Relaxed structures: Fd-3m C(100) on P-4m2 AlInP2(001) [zincblende (100)]

5 cells of C(100) on 2 of AlInP2(001), with [031] along [110]; the film is strained by +0.5% and +0.5% in the plane and −0.1% along its normal. The learned potential PET-MAD placed the film on the substrate, for up to three pairs of terminations. DFT then relaxed up to 6 Å on each side of the interface, with the rest of the substrate held and the rest of the film rigid, and the same atoms of each slab alone.

The interface (Al8C80H10In8P16), relaxed in r2SCAN+rVV10:
122
Lattice="3.9996 3.9996 0 -3.9996 3.9996 0 0 0 50.4" pbc="T T F"
In -0.004 0.006 7.306
P -0.002 2.36 7.608
P -0.002 5.654 7.608
Al 1.999 2.001 8.969
Al 1.997 5.999 8.967
P -2.015 4.001 10.287
P 2.019 3.999 10.288
In 0 0 11.832
In 0 4 11.832
P 0 2 13.381
P 0 5.999 13.381
Al -2 2 14.676
Al 2 2 14.676
P -2 4 15.97
P 2 4 15.97
In 0 0 17.52
In 0 4 17.52
P 0 2 19.069
P 0 5.999 19.069
Al -2 2 20.364
Al 2 2 20.364
P -2 4 21.658
P 2 4 21.658
In -0.014 0.043 23.218
In -0.006 4.008 23.207
P 0.305 2.035 24.717
P 0.092 5.999 24.852
Al -1.722 2.035 25.806
Al -1.36 6.205 26.807
P -2.335 4.026 27.258
In 0.914 4.224 27.295
P -0.204 1.284 27.735
C 0.247 2.75 28.848
C -1.157 6.563 28.9
C -2.289 3.259 28.975
C 1.193 5.676 28.993
C 3.344 4.129 29.065
C 1.484 2.518 29.732
C -0.941 3.202 29.737
C -0.11 5.779 29.773
C -3.35 3.984 29.86
C 2.247 4.89 29.854
C 1.097 1.258 30.644
C -0.552 4.487 30.603
C -1.295 2.056 30.73
C 1.797 3.695 30.711
C 0.259 6.866 30.792
C -1.731 4.869 31.546
C -0.112 1.671 31.584
C 3.041 3.272 31.614
C 0.631 4.08 31.571
C 1.474 6.461 31.622
C 0.257 2.876 32.473
C -2.13 3.671 32.475
C 3.461 4.472 32.482
C 1.055 5.269 32.484
C -1.348 6.066 32.475
C 1.459 2.471 33.365
C -0.941 3.271 33.365
C -3.341 4.071 33.365
C 2.258 4.871 33.365
C -0.141 5.671 33.365
C 1.059 1.271 34.255
C -1.341 2.071 34.255
C 1.859 3.671 34.255
C -0.541 4.471 34.255
C 0.259 6.871 34.255
C -0.141 1.671 35.144
C 3.058 3.271 35.144
C 0.659 4.071 35.144
C -1.741 4.871 35.144
C 1.459 6.471 35.144
C 0.259 2.871 36.033
C -2.141 3.671 36.033
C 3.458 4.471 36.033
C 1.059 5.271 36.033
C -1.341 6.071 36.033
C 1.459 2.471 36.922
C -0.941 3.271 36.922
C -3.341 4.071 36.922
C 2.258 4.871 36.922
C -0.141 5.671 36.922
C 1.059 1.271 37.811
C -1.341 2.071 37.811
C 1.859 3.671 37.811
C -0.541 4.471 37.811
C 0.259 6.871 37.811
C -0.141 1.67 38.696
C 3.058 3.27 38.696
C 0.659 4.07 38.696
C -1.741 4.87 38.696
C 1.458 6.47 38.696
C 0.259 2.871 39.583
C -2.141 3.67 39.583
C 3.459 4.471 39.583
C 1.059 5.27 39.583
C -1.341 6.07 39.583
C 1.458 2.468 40.465
C -0.942 3.268 40.465
C -3.341 4.068 40.465
C 2.258 4.868 40.465
C -0.142 5.668 40.465
C 1.058 1.265 41.364
C -1.342 2.065 41.364
C 1.858 3.665 41.364
C -0.542 4.465 41.364
C 0.258 6.865 41.364
C -0.093 1.811 42.197
C -2.493 2.611 42.197
C 3.106 3.411 42.197
C 0.707 4.211 42.197
C -1.693 5.011 42.197
H 0.222 2.768 42.449
H -2.177 3.568 42.449
H 3.422 4.368 42.449
H 1.022 5.168 42.449
H -1.377 5.968 42.449
H -0.215 1.429 43.211
H 2.984 3.029 43.211
H 0.584 3.829 43.211
H -1.815 4.629 43.211
H 1.384 6.229 43.211

The strained slab of Fd-3m C(100) alone (C80H10), relaxed in r2SCAN+rVV10:
90
Lattice="3.9996 3.9996 0 -3.9996 3.9996 0 0 0 28" pbc="T T F"
C 0.029 2.909 6.836
C -2.571 2.983 7.019
C 3.003 3.826 7.019
C 0.982 5.678 7.024
C -1.441 6.517 7.03
C 1.158 2.405 7.637
C -1.181 3.07 7.656
C -3.629 3.854 7.695
C 1.994 4.758 7.703
C -0.381 5.652 7.7
C 0.807 1.13 8.521
C -0.808 4.378 8.53
C -1.524 1.91 8.649
C 1.518 3.604 8.643
C -0.005 6.753 8.737
C -2.006 4.748 9.439
C -0.366 1.534 9.498
C 2.771 3.166 9.541
C 0.358 3.965 9.497
C 1.218 6.336 9.542
C -0.004 2.748 10.388
C -2.393 3.55 10.385
C 3.2 4.355 10.405
C 0.794 5.149 10.405
C -1.615 5.949 10.383
C 1.196 2.349 11.281
C -1.204 3.149 11.281
C -3.604 3.949 11.281
C 1.995 4.749 11.281
C -0.404 5.548 11.281
C 0.796 1.149 12.17
C -1.604 1.949 12.17
C 1.596 3.549 12.17
C -0.804 4.349 12.17
C -0.004 6.748 12.17
C -0.404 1.549 13.059
C 2.795 3.149 13.059
C 0.396 3.949 13.059
C -2.004 4.749 13.059
C 1.196 6.348 13.059
C -0.004 2.749 13.948
C -2.404 3.549 13.948
C 3.195 4.349 13.948
C 0.796 5.148 13.948
C -1.604 5.948 13.948
C 1.196 2.349 14.837
C -1.204 3.149 14.837
C -3.604 3.949 14.837
C 1.995 4.749 14.837
C -0.404 5.548 14.837
C 0.796 1.149 15.726
C -1.604 1.949 15.726
C 1.596 3.549 15.726
C -0.804 4.349 15.726
C -0.004 6.748 15.726
C -0.404 1.548 16.611
C 2.795 3.148 16.611
C 0.396 3.948 16.611
C -2.004 4.748 16.611
C 1.195 6.348 16.611
C -0.004 2.748 17.498
C -2.404 3.548 17.498
C 3.196 4.348 17.498
C 0.796 5.148 17.498
C -1.604 5.948 17.498
C 1.195 2.346 18.38
C -1.204 3.146 18.38
C -3.604 3.946 18.38
C 1.995 4.746 18.38
C -0.405 5.546 18.38
C 0.795 1.143 19.279
C -1.605 1.943 19.279
C 1.595 3.543 19.279
C -0.805 4.343 19.279
C -0.005 6.743 19.279
C -0.356 1.689 20.112
C 2.843 3.289 20.112
C 0.444 4.089 20.112
C -1.956 4.889 20.112
C 1.243 6.488 20.112
H -0.041 2.646 20.365
H -2.44 3.445 20.365
H 3.159 4.245 20.365
H 0.759 5.045 20.365
H -1.64 5.845 20.365
H -0.478 1.307 21.127
H 2.721 2.907 21.127
H 0.321 3.706 21.127
H -2.078 4.506 21.127
H 1.121 6.106 21.127
